Relaxed structures from a DFT study of a free-standing (001) film of 6 cation layers cut from polar orthorhombic (Pca21) HfO2; polar axis c, with 1 × (Cl⁻ added on the positive face and H⁺ added on the negative face) per 26 Å² cell

They can include metastable forms, forms that only their symmetry keeps from distorting, and reference structures, such as a clean host or a free molecule. Many lattices were held, and may come from another functional. Learned potentials proposed many of the starting structures, and made any amorphous part.

A film (1 Cl, 1 H, 12 Hf and 24 O atoms), relaxed in r2SCAN+rVV10:
38
Lattice="5.0147 0 0 0 5.2247 0 0 0 30.2" pbc="T T F"
Cl 2.786 3.757 6.992
O 4.656 0.646 8.304
Hf 3.873 2.39 8.91
O 0.664 3.096 8.891
Hf 1.268 4.966 8.901
O 2.345 1.244 9.848
O 2.869 3.904 9.991
O 0.524 4.7 10.845
O 4.534 1.974 10.872
Hf 1.358 2.783 11.195
Hf 3.657 0.14 11.32
O 2.24 1.321 12.445
O 2.702 3.917 12.495
O 0.387 3.22 13.137
O 4.537 0.583 13.23
Hf 1.306 5.001 13.75
Hf 3.653 2.404 13.751
O 2.251 1.217 14.995
O 2.694 3.828 14.995
O 4.591 1.93 15.641
O 0.365 4.527 15.638
Hf 3.632 0.144 16.245
Hf 1.332 2.754 16.261
O 2.268 1.342 17.536
O 2.692 3.957 17.506
O 4.595 0.638 18.122
O 0.363 3.252 18.138
Hf 3.696 2.385 18.807
Hf 1.293 5.029 18.756
O 2.245 1.209 20.045
O 2.67 3.844 19.953
O 4.626 1.902 20.727
O 0.279 4.501 20.686
Hf 1.439 2.81 21.247
Hf 3.495 0.073 21.29
O 2.554 4.016 22.451
O 2.383 1.452 22.591
H 2.802 2.065 23.208

A film (1 Cl, 1 H, 12 Hf and 24 O atoms), relaxed in r2SCAN+rVV10:
38
Lattice="5.0147 0 0 0 5.2247 0 0 0 30.1" pbc="T T F"
Cl 2.8 3.781 6.988
O 4.67 0.668 8.303
Hf 3.887 2.413 8.906
O 0.678 3.119 8.887
Hf 1.283 4.989 8.897
O 2.359 1.267 9.842
O 2.884 3.927 9.986
O 0.54 4.723 10.842
O 4.547 1.998 10.869
Hf 1.372 2.806 11.19
Hf 3.672 0.163 11.315
O 2.254 1.343 12.438
O 2.717 3.939 12.489
O 0.403 3.241 13.134
O 4.551 0.605 13.224
Hf 3.666 2.426 13.744
Hf 1.32 5.024 13.743
O 2.267 1.24 14.985
O 2.71 3.851 14.99
O 4.604 1.952 15.636
O 0.381 4.553 15.634
Hf 3.645 0.167 16.238
Hf 1.345 2.776 16.252
O 2.283 1.363 17.518
O 2.71 3.976 17.501
O 4.606 0.66 18.126
O 0.378 3.271 18.125
Hf 3.701 2.416 18.79
Hf 1.305 5.045 18.753
O 2.266 1.248 20.015
O 2.687 3.861 19.953
O 0.299 4.513 20.667
O 4.628 1.93 20.752
Hf 3.515 0.113 21.244
Hf 1.461 2.838 21.283
O 2.529 4.1 22.441
O 2.317 1.423 22.592
H 1.922 0.712 23.112
